Relaxed crystal structures

Cu2AlRhO4 (R-3m), relaxed in r2SCAN:
{"group": "R-3m", "cell": {"a": 2.95, "c": 34.337}, "sites": [["Rh", "3a", 0, 0, 0], ["Al", "3b", 0, 0, 0.5], ["Cu", "6c", 0, 0, 0.2481], ["O", "6c", 0, 0, 0.1939], ["O", "6c", 0, 0, 0.3014]]}

Cu2RhIrO4 (R-3m), relaxed in r2SCAN:
{"group": "R-3m", "cell": {"a": 3.14, "c": 33.667}, "sites": [["Rh", "3a", 0, 0, 0], ["Ir", "3b", 0, 0, 0.5], ["Cu", "6c", 0, 0, 0.2502], ["O", "6c", 0, 0, 0.1956], ["O", "6c", 0, 0, 0.3042]]}
